Relaxed structures from a DFT study of these cases:
- MoCl5 adsorbed on a full inhibitor layer of bis(dimethylamino)dimethylsilane (bound by SiMe2(NMe2)2 + H* → SiC4H12N* + C2H7N; 2.0 per nm²) on amorphous TiO2 with 4.1 OH per nm²
- the reaction MoCl5 → MoCl4* + Cl* at a full inhibitor layer of bis(dimethylamino)dimethylsilane (bound by SiMe2(NMe2)2 + H* → SiC4H12N* + C2H7N; 2.0 per nm²) on amorphous TiO2 with 4.1 OH per nm²
- the reaction O-H* + MoCl5 → O-MoCl4* + HCl at a full inhibitor layer of bis(dimethylamino)dimethylsilane (bound by SiMe2(NMe2)2 + H* → SiC4H12N* + C2H7N; 2.0 per nm²) on amorphous TiO2 with 4.1 OH per nm²
- the reaction O-[C4H12NSi]* + MoCl5 → O-MoCl4* + [C4H12NSi]Cl* at a full inhibitor layer of bis(dimethylamino)dimethylsilane (bound by SiMe2(NMe2)2 + H* → SiC4H12N* + C2H7N; 2.0 per nm²) on amorphous TiO2 with 4.1 OH per nm²
- MoCl5 adsorbed on a full inhibitor layer of bis(dimethylamino)dimethylsilane (bound by SiMe2(NMe2)2 + H* → SiC4H12N* + C2H7N; 2.0 per nm²), less one molecule per cell, on amorphous TiO2 with 4.1 OH per nm²
- the reaction MoCl5 → MoCl4* + Cl* at a full inhibitor layer of bis(dimethylamino)dimethylsilane (bound by SiMe2(NMe2)2 + H* → SiC4H12N* + C2H7N; 2.0 per nm²), less one molecule per cell, on amorphous TiO2 with 4.1 OH per nm²
- the reaction O-H* + MoCl5 → O-MoCl4* + HCl at a full inhibitor layer of bis(dimethylamino)dimethylsilane (bound by SiMe2(NMe2)2 + H* → SiC4H12N* + C2H7N; 2.0 per nm²), less one molecule per cell, on amorphous TiO2 with 4.1 OH per nm²
- the reaction O-[C4H12NSi]* + MoCl5 → O-MoCl4* + [C4H12NSi]Cl* at a full inhibitor layer of bis(dimethylamino)dimethylsilane (bound by SiMe2(NMe2)2 + H* → SiC4H12N* + C2H7N; 2.0 per nm²), less one molecule per cell, on amorphous TiO2 with 4.1 OH per nm²

They can include metastable forms and reference structures, such as a clean host or a free molecule. Learned potentials proposed many of the starting structures, and made any amorphous part.

A slab (C8H28N2O75Si2Ti36), relaxed in r2SCAN+rVV10 with the first 47 atoms held:
151
Lattice="13 0 0 -6.5 11.2583 0 0 0 27.5" pbc="T T F"
O 7.145 3.862 6
O -3.152 5.491 6.403
O 4.19 3.112 6.476
O 3.922 0.177 6.751
Ti 8.773 4.061 6.781
O -2.293 8.465 6.923
O 9.6 2.466 7.042
Ti 5.65 3.967 7.069
Ti -2.344 6.75 7.476
Ti 3.905 1.723 7.724
O 5.365 5.664 7.66
Ti -2.189 10.043 7.885
O -0.652 6.258 7.987
Ti 9.406 1.253 8.396
O 8.118 4.448 8.43
O 4.618 8.38 8.356
O 4.009 11.092 8.418
O 5.609 2.754 8.466
O 7.615 0.843 8.588
O 2.293 1.978 8.579
O -0.467 9.516 8.633
O -3.709 9.711 8.83
Ti 5.281 6.845 9.042
O 4.681 0.531 9.054
O -3.212 6.684 9.059
O 7.301 7.459 9.077
O 1.489 4.777 9.332
O 6.505 10.214 9.357
Ti 4.756 9.804 9.48
Ti 6.247 1.338 9.596
Ti 8.244 5.801 9.605
Ti 0.101 5.889 9.558
Ti -5.105 9.102 9.731
O 9.809 2.031 9.945
O 3.756 6.204 9.909
Ti 1.299 1.832 10.098
Ti 0.307 9.35 10.187
O 2.165 9.78 10.227
O -0.526 1.768 10.281
O 6.402 5.481 10.282
O 0.693 7.411 10.531
Ti 2.87 4.807 10.566
O -1.097 5.112 10.661
O 4.293 3.589 10.766
O 5.373 8.192 10.752
O -0.17 11.157 10.923
O 1.778 0.325 10.963
O 6.781 2.577 11.071
Ti 10.989 1.42 11.196
O 8.896 5.029 11.153
O 1.804 3.087 11.332
O -1.363 8.974 11.317
O 4.392 10.725 11.268
Ti 5.806 4.261 11.444
O -4.415 8.732 11.417
Ti -2.457 4.942 11.828
Ti 2.673 10.129 11.951
O 10.692 3.049 12.149
O 1.955 5.508 12.108
O 8.771 0.71 12.157
Ti 1.506 7.306 12.309
Ti -2.869 8.571 12.298
O 4.688 5.595 12.37
Ti 5.082 7.514 12.37
O 3.127 8.123 12.362
O 0.95 9.333 12.429
O -2.459 6.764 12.501
Ti 2.169 0.105 12.726
Ti 7.441 1.824 12.666
Ti -0.739 10.369 12.683
O -2.701 10.566 12.748
O 6.814 7.006 12.966
O 11.929 1.201 13.1
Ti 1.858 3.438 13.195
O 6.318 3.893 13.322
O 6.243 0.747 13.464
O 5.459 8.98 13.503
O 2.156 1.68 13.565
O -5.585 10.359 13.569
O -2.224 4.753 13.783
Ti -1.467 3.002 13.879
O 0.249 3.694 13.949
H 0.224 5.943 13.948
O 0.489 6.876 13.877
O -3.78 8.212 14.021
Ti 7.313 8.379 14.001
O 3.524 10.53 14.022
Ti 5.462 10.832 13.967
O 8.366 2.593 14.122
O -1.039 9.225 14.102
O 3.219 4.053 14.244
Ti 4.764 4.955 14.194
Ti -2.986 6.442 14.381
O 4.374 6.693 14.665
H 7.086 0.346 14.981
Ti 7.462 4.144 15.044
O 8.479 5.603 14.986
O 1.477 8.85 15.331
O 10.775 2.43 15.393
Ti -0.297 8.188 15.424
H -2.896 10.389 15.405
O -1.769 6.931 15.511
O 7.856 0.327 15.58
Ti 2.726 10.061 15.609
H 2.948 0.763 15.651
O 5.849 4.645 15.689
O 6.768 8.027 15.676
O 5.921 11.135 15.662
Ti 9.044 1.872 15.784
H 1.294 2.292 16.076
Ti 5.045 7.591 16.117
C -3.319 11.078 16.145
H 2.175 5.836 16.182
H 0.009 4.773 16.32
O 4.019 9.033 16.436
O 8.159 3.195 16.535
O 9.792 0.357 16.849
H -3.709 8.552 16.82
N -4.502 10.502 16.766
H 3.964 0.006 16.892
Si 0.524 0.084 16.928
H 10.751 0.324 16.958
C 0.818 1.917 16.983
O -0.677 8.989 17.03
H -0.137 2.436 17.089
C 1.931 6.404 17.085
N 0.485 6.653 17.136
H 2.474 7.343 17.06
C -0.206 5.359 17.218
H -1.281 5.488 17.291
H 5.435 5.702 17.492
C -4.182 9.282 17.486
O 5.048 6.581 17.618
H 1.454 2.181 17.831
H -5.075 8.822 17.905
H 2.271 5.831 17.955
H 0.152 4.788 18.083
Si -0.102 7.972 18.19
H -3.472 9.491 18.298
H 5.708 9.758 18.36
H 2.078 9.146 18.487
C 6.142 10.754 18.462
H 11.83 0.173 18.744
H -2.329 7.051 18.737
C 1.293 8.748 19.134
C -1.463 7.393 19.306
H -6.156 10.735 19.299
H 0.91 9.576 19.735
H 1.763 8.031 19.812
H -1.789 8.218 19.944
H -1.135 6.579 19.957

A slab (C8Cl5H28MoN2O75Si2Ti36, net moment 1 μB), relaxed in r2SCAN+rVV10 with the first 47 atoms held:
157
Lattice="13 0 0 -6.5 11.2583 0 0 0 30" pbc="T T F"
O 7.145 3.862 6
O -3.152 5.491 6.403
O 4.19 3.112 6.476
O 3.922 0.177 6.751
Ti 8.773 4.061 6.781
O -2.293 8.465 6.923
O 9.6 2.466 7.042
Ti 5.65 3.967 7.07
Ti -2.344 6.75 7.475
Ti 3.905 1.723 7.724
O 5.365 5.664 7.66
Ti -2.189 10.043 7.885
O -0.652 6.258 7.987
Ti 9.406 1.253 8.396
O 8.118 4.448 8.43
O 4.618 8.38 8.356
O 4.009 11.092 8.418
O 5.609 2.754 8.466
O 7.615 0.843 8.588
O 2.293 1.978 8.579
O -0.467 9.516 8.633
O -3.709 9.711 8.83
Ti 5.281 6.845 9.042
O 4.681 0.531 9.054
O -3.212 6.684 9.059
O 7.301 7.459 9.077
O 1.489 4.777 9.332
O 6.505 10.214 9.357
Ti 4.756 9.804 9.48
Ti 6.247 1.338 9.596
Ti 8.244 5.801 9.605
Ti 0.101 5.889 9.558
Ti -5.105 9.102 9.731
O 9.809 2.031 9.945
O 3.756 6.204 9.909
Ti 1.299 1.832 10.098
Ti 0.307 9.35 10.187
O 2.165 9.78 10.227
O -0.526 1.768 10.281
O 6.402 5.481 10.282
O 0.693 7.411 10.531
Ti 2.87 4.807 10.566
O -1.097 5.112 10.661
O 4.293 3.589 10.766
O 5.373 8.192 10.752
O -0.17 11.157 10.923
O 1.778 0.325 10.963
O 6.779 2.585 11.107
Ti 10.989 1.417 11.196
O 8.899 5.034 11.153
O 1.803 3.085 11.337
O -1.363 8.965 11.316
O 4.389 10.728 11.255
O -4.432 8.721 11.425
Ti 5.8 4.265 11.452
Ti -2.452 4.934 11.829
Ti 2.68 10.112 11.951
O 1.937 5.514 12.095
O 8.797 0.705 12.184
O 10.676 3.041 12.16
O 4.647 5.604 12.329
Ti 1.499 7.304 12.306
O 3.123 8.132 12.326
Ti -2.872 8.56 12.285
Ti 5.062 7.524 12.362
O 0.951 9.33 12.426
O -2.449 6.757 12.498
Ti 2.192 0.116 12.732
Ti 7.464 1.802 12.681
Ti -0.735 10.359 12.695
O -2.699 10.537 12.76
O 6.804 6.979 12.95
O 11.938 1.197 13.097
Ti 1.858 3.431 13.209
O 6.24 0.736 13.449
O 6.225 3.953 13.392
O 5.518 9.01 13.415
O 2.234 1.688 13.578
O -5.544 10.376 13.6
O -2.174 4.758 13.777
Ti -1.475 2.988 13.886
O 0.499 6.883 13.883
Ti 7.324 8.365 13.941
O 0.253 3.644 13.972
H 0.228 5.954 13.964
O -3.783 8.183 14.012
O 3.559 10.475 14.007
Ti 5.486 10.832 13.964
O 8.288 2.641 14.143
Ti 4.726 5.014 14.147
O -1.002 9.243 14.134
O 3.166 4.139 14.258
Ti -2.96 6.425 14.383
O 4.278 6.808 14.505
H 7.093 0.292 15
O 8.52 5.53 14.974
Ti 7.365 4.202 15.123
O 10.723 2.42 15.378
O 1.521 8.84 15.368
O 7.914 0.288 15.523
O -1.757 6.94 15.509
Ti -0.268 8.191 15.452
H -3.018 10.01 15.523
O 6.733 7.966 15.618
Ti 2.81 10.01 15.614
H 2.899 0.421 15.664
O 5.854 5.164 15.666
O 5.896 11.112 15.67
Ti 8.99 1.882 15.786
Cl 5.196 2.134 15.893
Ti 5.092 7.39 16.022
H 1.449 2.11 16.08
H 2.163 5.769 16.179
C -3.42 10.757 16.215
H -0.025 4.77 16.341
O 4.121 8.867 16.337
O 8.114 3.218 16.551
O 9.803 0.33 16.823
N -4.64 10.282 16.844
Si 0.472 0.003 16.975
H 10.759 0.357 16.961
C 0.916 1.807 16.983
H 0.005 2.406 17.047
H 4.976 2.782 17.022
H 2.511 7.28 17.043
H -3.992 8.285 17.016
H -2.643 10.959 16.962
C 1.945 6.354 17.079
N 0.507 6.645 17.139
O -0.648 8.975 17.055
C -0.212 5.364 17.24
H -1.282 5.517 17.334
C -4.408 9.087 17.636
H 1.548 2.05 17.842
H 2.261 5.769 17.95
O 4.989 6.653 17.872
H 0.151 4.792 18.102
H 7.671 8.718 18.086
Si -0.035 7.974 18.217
H 2.177 9.117 18.415
H -3.689 9.29 18.441
H 5.486 9.824 18.385
C 6.006 10.778 18.492
Cl 4.223 3.732 18.723
H 11.76 0.272 18.763
H -2.236 7.04 18.868
C 1.394 8.765 19.09
Cl 7.227 4.603 19.333
Mo 5.282 5.781 19.334
H 6.687 10.694 19.342
C -1.35 7.409 19.388
H 1.036 9.631 19.652
H 1.86 8.076 19.799
H -0.982 6.617 20.045
H -1.661 8.243 20.021
Cl 6.384 7.417 20.534
Cl 3.574 5.963 20.849

A slab (C8Cl4H27MoN2O75Si2Ti36, net moment 1 μB), relaxed in r2SCAN+rVV10 with the first 47 atoms held:
155
Lattice="13 0 0 -6.5 11.2583 0 0 0 30" pbc="T T F"
O 7.145 3.862 6
O -3.152 5.491 6.403
O 4.19 3.112 6.476
O 3.922 0.177 6.751
Ti 8.773 4.061 6.781
O -2.293 8.465 6.923
O 9.6 2.466 7.042
Ti 5.65 3.967 7.07
Ti -2.344 6.75 7.475
Ti 3.905 1.723 7.724
O 5.365 5.664 7.66
Ti -2.189 10.043 7.885
O -0.652 6.258 7.987
Ti 9.406 1.253 8.396
O 8.118 4.448 8.43
O 4.618 8.38 8.356
O 4.009 11.092 8.418
O 5.609 2.754 8.466
O 7.615 0.843 8.588
O 2.293 1.978 8.579
O -0.467 9.516 8.633
O -3.709 9.711 8.83
Ti 5.281 6.845 9.042
O 4.681 0.531 9.054
O -3.212 6.684 9.059
O 7.301 7.459 9.077
O 1.489 4.777 9.332
O 6.505 10.214 9.357
Ti 4.756 9.804 9.48
Ti 6.247 1.338 9.596
Ti 8.244 5.801 9.605
Ti 0.101 5.889 9.558
Ti -5.105 9.102 9.731
O 9.809 2.031 9.945
O 3.756 6.204 9.909
Ti 1.299 1.832 10.098
Ti 0.307 9.35 10.187
O 2.165 9.78 10.227
O -0.526 1.768 10.281
O 6.402 5.481 10.282
O 0.693 7.411 10.531
Ti 2.87 4.807 10.566
O -1.097 5.112 10.661
O 4.293 3.589 10.766
O 5.373 8.192 10.752
O -0.17 11.157 10.923
O 1.778 0.325 10.963
O 6.783 2.583 11.083
Ti 10.989 1.421 11.198
O 8.9 5.034 11.153
O 1.805 3.086 11.334
O -1.362 8.968 11.319
O 4.392 10.727 11.261
Ti 5.803 4.26 11.445
O -4.424 8.729 11.42
Ti -2.453 4.94 11.831
Ti 2.676 10.124 11.95
O 1.955 5.512 12.106
O 8.777 0.708 12.165
O 10.686 3.047 12.158
Ti 1.502 7.305 12.309
O 3.128 8.128 12.347
Ti -2.871 8.567 12.291
O 4.677 5.606 12.352
Ti 5.067 7.523 12.366
O 0.951 9.331 12.426
O -2.455 6.764 12.501
Ti 2.176 0.096 12.727
Ti 7.447 1.817 12.672
Ti -0.736 10.364 12.694
O -2.7 10.548 12.756
O 6.811 6.991 12.966
O 11.934 1.2 13.101
Ti 1.86 3.423 13.202
O 6.263 3.898 13.353
O 6.235 0.747 13.46
O 5.481 8.981 13.484
O 2.175 1.669 13.565
O -5.572 10.351 13.577
O -2.183 4.763 13.782
Ti -1.47 2.998 13.888
O 0.488 6.879 13.872
O 0.258 3.668 13.963
H 0.222 5.947 13.951
O -3.784 8.203 14.019
Ti 7.317 8.36 13.985
O 3.539 10.508 14.002
Ti 5.48 10.833 13.967
O 8.34 2.622 14.114
O -1.011 9.243 14.127
O 3.221 4.046 14.25
Ti 4.751 4.966 14.167
Ti -2.962 6.44 14.386
O 4.306 6.738 14.602
H 7.082 0.316 14.957
O 8.51 5.576 14.968
Ti 7.428 4.179 15.075
O 1.516 8.833 15.328
O 10.739 2.435 15.387
H -2.916 10.333 15.43
O 7.872 0.302 15.528
O -1.758 6.948 15.518
Ti -0.278 8.19 15.452
Ti 2.754 10.045 15.59
H 2.942 0.715 15.668
O 5.846 4.861 15.67
O 6.734 7.972 15.669
O 5.921 11.135 15.659
Ti 9.008 1.869 15.775
H 1.304 2.271 16.091
H 2.129 5.754 16.126
Ti 5.047 7.506 16.063
C -3.337 11.029 16.165
H -0.074 4.775 16.353
O 4.093 8.97 16.358
O 8.084 3.168 16.523
O 9.784 0.336 16.825
N -4.529 10.467 16.781
Si 0.512 0.073 16.949
H -3.791 8.49 16.862
H -2.558 11.211 16.917
H 10.74 0.335 16.969
C 0.824 1.902 16.998
C 1.939 6.336 17.033
H 2.51 7.259 16.983
H -0.125 2.433 17.108
N 0.506 6.646 17.129
O -0.611 8.992 17.053
C -0.231 5.377 17.253
H -1.296 5.548 17.371
C -4.228 9.25 17.52
H 1.464 2.16 17.846
O 4.987 6.632 17.793
H 2.278 5.757 17.899
H 7.879 8.822 17.969
H 0.142 4.805 18.11
Si -0.002 7.981 18.215
H -3.499 9.454 18.315
H 2.225 9.101 18.392
H 5.655 9.759 18.352
Cl 7.909 5.872 18.546
C 6.101 10.749 18.464
H 11.798 0.178 18.746
H -2.236 7.136 18.877
Cl 5.795 3.582 19.109
C 1.456 8.732 19.074
Mo 5.673 5.858 19.202
H 6.791 10.709 19.311
C -1.327 7.454 19.389
H 1.935 8.008 19.74
H 1.125 9.578 19.682
H -0.992 6.638 20.035
H -1.588 8.297 20.035
Cl 3.698 5.561 20.405
Cl 6.271 7.364 20.809

A slab (C8Cl5H28MoN2O75Si2Ti36, net moment 1 μB), relaxed in r2SCAN+rVV10 with the first 47 atoms held:
157
Lattice="13 0 0 -6.5 11.2583 0 0 0 30" pbc="T T F"
O 7.145 3.862 6
O -3.152 5.491 6.403
O 4.19 3.112 6.476
O 3.922 0.177 6.751
Ti 8.773 4.061 6.781
O -2.293 8.465 6.923
O 9.6 2.466 7.042
Ti 5.65 3.967 7.07
Ti -2.344 6.75 7.475
Ti 3.905 1.723 7.724
O 5.365 5.664 7.66
Ti -2.189 10.043 7.885
O -0.652 6.258 7.987
Ti 9.406 1.253 8.396
O 8.118 4.448 8.43
O 4.618 8.38 8.356
O 4.009 11.092 8.418
O 5.609 2.754 8.466
O 7.615 0.843 8.588
O 2.293 1.978 8.579
O -0.467 9.516 8.633
O -3.709 9.711 8.83
Ti 5.281 6.845 9.042
O 4.681 0.531 9.054
O -3.212 6.684 9.059
O 7.301 7.459 9.077
O 1.489 4.777 9.332
O 6.505 10.214 9.357
Ti 4.756 9.804 9.48
Ti 6.247 1.338 9.596
Ti 8.244 5.801 9.605
Ti 0.101 5.889 9.558
Ti -5.105 9.102 9.731
O 9.809 2.031 9.945
O 3.756 6.204 9.909
Ti 1.299 1.832 10.098
Ti 0.307 9.35 10.187
O 2.165 9.78 10.227
O -0.526 1.768 10.281
O 6.402 5.481 10.282
O 0.693 7.411 10.531
Ti 2.87 4.807 10.566
O -1.097 5.112 10.661
O 4.293 3.589 10.766
O 5.373 8.192 10.752
O -0.17 11.157 10.923
O 1.778 0.325 10.963
O 6.776 2.585 11.091
Ti 10.99 1.413 11.196
O 8.894 5.037 11.156
O 1.802 3.09 11.326
O -1.37 8.972 11.306
O 4.395 10.714 11.266
Ti 5.804 4.262 11.447
O -4.401 8.717 11.407
Ti -2.46 4.942 11.831
Ti 2.679 10.104 11.957
O 8.782 0.698 12.149
O 10.683 3.048 12.138
O 1.942 5.504 12.096
Ti 1.487 7.297 12.316
Ti -2.862 8.565 12.306
O 4.651 5.602 12.386
Ti 5.077 7.528 12.361
O 3.123 8.103 12.376
O 0.95 9.325 12.423
O -2.444 6.756 12.519
Ti 2.156 0.091 12.728
Ti 7.453 1.786 12.66
Ti -0.747 10.349 12.693
O -2.712 10.563 12.742
O 6.796 6.998 12.97
O 11.904 1.202 13.096
Ti 1.805 3.421 13.183
O 6.289 3.94 13.35
O 6.24 0.734 13.463
O 5.434 8.954 13.518
O -5.611 10.332 13.534
O 2.103 1.674 13.558
O -2.291 4.727 13.793
Ti -1.508 2.986 13.88
O 0.197 3.706 13.92
O 0.483 6.848 13.871
H 0.226 5.914 13.951
O -3.81 8.192 14.017
Ti 7.291 8.37 14.01
O 3.507 10.507 14.001
Ti 5.445 10.826 13.968
O 8.359 2.586 14.119
O -1.063 9.181 14.066
O 3.183 4.051 14.218
Ti 4.7 4.949 14.169
Ti -3.01 6.432 14.385
O 4.384 6.61 14.823
H 7.071 0.345 14.964
Ti 7.495 4.086 15.017
O 8.419 5.582 14.973
O 1.474 8.829 15.307
H -2.926 10.354 15.339
O 10.732 2.394 15.393
Ti -0.31 8.17 15.449
O 7.871 0.311 15.523
O -1.796 6.916 15.501
H 2.974 0.746 15.637
Ti 2.71 10.039 15.593
O 5.92 11.137 15.634
O 6.745 8.011 15.693
Ti 9.032 1.831 15.837
O 5.778 4.464 15.757
H 1.391 2.3 16.053
C -3.325 11.037 16.098
H 2.068 5.767 16.182
Ti 5.071 7.589 16.218
H -0.159 4.811 16.418
O 4.047 9.025 16.388
O 8.143 3.2 16.518
H 5.314 3.977 16.511
N -4.527 10.48 16.704
H -3.775 8.514 16.816
Si 0.539 0.119 16.915
O 9.756 0.31 16.868
C 0.833 1.948 16.922
H -0.129 2.466 16.938
H -2.541 11.177 16.853
H 2.457 7.284 17.01
O -0.675 9.017 16.994
H 10.694 0.264 17.098
C 1.874 6.37 17.075
N 0.44 6.695 17.15
C -0.297 5.428 17.311
O 4.433 3.08 17.407
H -1.36 5.604 17.446
C -4.217 9.279 17.466
H 1.39 2.231 17.819
H -5.108 8.854 17.924
H 2.199 5.802 17.953
H 0.094 4.872 18.169
Cl 5.174 6.591 18.184
Si -0.061 8.065 18.212
H -3.489 9.512 18.251
H 2.171 9.185 18.354
H 5.7 9.837 18.391
C 6.144 10.831 18.452
Cl 6.287 0.898 18.618
H 11.854 0.275 18.736
H -2.287 7.219 18.889
Mo 4.618 2.537 19
C 1.402 8.827 19.042
H -6.142 10.834 19.279
C -1.395 7.591 19.395
Cl 3.232 0.758 19.567
H 1.071 9.683 19.633
H 1.879 8.108 19.713
Cl 3.001 3.907 20.028
H -1.682 8.477 19.968
Cl 6.215 3.723 20.138
H -1.055 6.832 20.103

A slab (C8H28N2O75Si2Ti36), relaxed in r2SCAN+rVV10 with the first 47 atoms held:
151
Lattice="13 0 0 -6.5 11.2583 0 0 0 27.5" pbc="T T F"
O 7.145 3.862 6
O -3.152 5.491 6.403
O 4.19 3.112 6.476
O 3.922 0.177 6.751
Ti 8.773 4.061 6.781
O -2.293 8.465 6.923
O 9.6 2.466 7.042
Ti 5.65 3.967 7.069
Ti -2.344 6.75 7.476
Ti 3.905 1.723 7.724
O 5.365 5.664 7.66
Ti -2.189 10.043 7.885
O -0.652 6.258 7.987
Ti 9.406 1.253 8.396
O 8.118 4.448 8.43
O 4.618 8.38 8.356
O 4.009 11.092 8.418
O 5.609 2.754 8.466
O 7.615 0.843 8.588
O 2.293 1.978 8.579
O -0.467 9.516 8.633
O -3.709 9.711 8.83
Ti 5.281 6.845 9.042
O 4.681 0.531 9.054
O -3.212 6.684 9.059
O 7.301 7.459 9.077
O 1.489 4.777 9.332
O 6.505 10.214 9.357
Ti 4.756 9.804 9.48
Ti 6.247 1.338 9.596
Ti 8.244 5.801 9.605
Ti 0.101 5.889 9.558
Ti -5.105 9.102 9.731
O 9.809 2.031 9.945
O 3.756 6.204 9.909
Ti 1.299 1.832 10.098
Ti 0.307 9.35 10.187
O 2.165 9.78 10.227
O -0.526 1.768 10.281
O 6.402 5.481 10.282
O 0.693 7.411 10.531
Ti 2.87 4.807 10.566
O -1.097 5.112 10.661
O 4.293 3.589 10.766
O 5.373 8.192 10.752
O -0.17 11.157 10.923
O 1.778 0.325 10.963
O 6.768 2.578 11.082
O 8.899 5.014 11.143
Ti 10.989 1.414 11.192
O 1.806 3.078 11.346
O -1.36 8.971 11.289
O 4.39 10.722 11.263
O -4.434 8.739 11.441
Ti 5.797 4.277 11.465
Ti -2.457 4.927 11.823
Ti 2.675 10.111 11.951
O 1.94 5.511 12.098
O 8.773 0.698 12.151
O 10.698 3.034 12.151
Ti 1.49 7.296 12.309
Ti 5.071 7.489 12.35
Ti -2.847 8.56 12.282
O 4.651 5.588 12.389
O 3.115 8.11 12.379
O 0.941 9.333 12.422
O -2.463 6.747 12.479
Ti 2.2 0.148 12.726
Ti 7.447 1.806 12.657
Ti -0.739 10.373 12.676
O -2.693 10.571 12.731
O 6.816 6.983 12.863
O 11.935 1.18 13.103
Ti 1.896 3.449 13.222
O 6.329 3.936 13.334
O 5.489 9.009 13.392
O 6.247 0.733 13.468
O 2.269 1.705 13.6
O -5.565 10.417 13.571
O -2.209 4.743 13.78
Ti 7.369 8.398 13.812
Ti -1.452 2.992 13.877
H 0.199 5.912 13.936
O 0.454 6.847 13.861
Ti 5.453 10.799 13.933
O 0.271 3.656 13.961
O -3.741 8.209 13.99
O 3.524 10.507 14.003
O 8.364 2.57 14.115
O -1.085 9.18 14.057
O 3.187 4.179 14.277
Ti 4.786 5.02 14.252
Ti -3.003 6.421 14.369
O 4.602 6.747 14.765
H 7.063 0.345 15.019
Ti 7.459 4.111 15.046
O 8.463 5.585 14.975
O 1.423 8.851 15.265
O 10.803 2.395 15.383
Ti -0.332 8.162 15.384
O -1.806 6.904 15.519
O 6.921 8.082 15.494
O 7.844 0.318 15.601
Ti 2.69 10.033 15.58
O 5.843 4.52 15.734
O 5.839 10.954 15.701
Ti 9.058 1.851 15.772
H -4.068 9.822 15.943
H 2.349 0.331 15.985
H 2.202 5.869 16.117
H 0.11 4.689 16.247
Ti 5.251 7.767 16.247
O 3.898 8.963 16.422
O 8.202 3.176 16.536
C -4.378 10.676 16.543
O 9.824 0.34 16.814
H 10.792 0.352 16.795
C 1.933 6.391 17.039
H 2.449 7.345 17.046
O -0.685 8.935 17.013
Si -6.17 10.712 17.009
C -0.165 5.26 17.138
N 0.476 6.582 17.091
H -1.247 5.344 17.167
H 5.485 5.625 17.195
H -3.759 10.688 17.444
O 5.222 6.505 17.534
H 0.322 1.825 17.584
H 8.16 8.191 17.595
N 6.317 9.204 17.849
H 2.287 5.793 17.888
H 0.177 4.697 18.016
C 0.04 0.918 18.126
Si -0.168 7.864 18.149
C 7.469 8.45 18.395
H 12.009 1.041 18.462
H -2.408 6.903 18.509
H 1.975 9.034 18.587
H 4.498 10.011 18.584
H 7.1 7.529 18.848
C 5.342 9.422 18.937
H 0.671 0.854 19.016
C -1.602 7.254 19.156
C 1.173 8.608 19.194
H -4.998 9.029 19.16
H 4.965 8.452 19.272
H -1.323 6.442 19.831
H -1.994 8.075 19.763
H 0.762 9.41 19.811
H 5.803 9.93 19.792
H 1.622 7.866 19.86
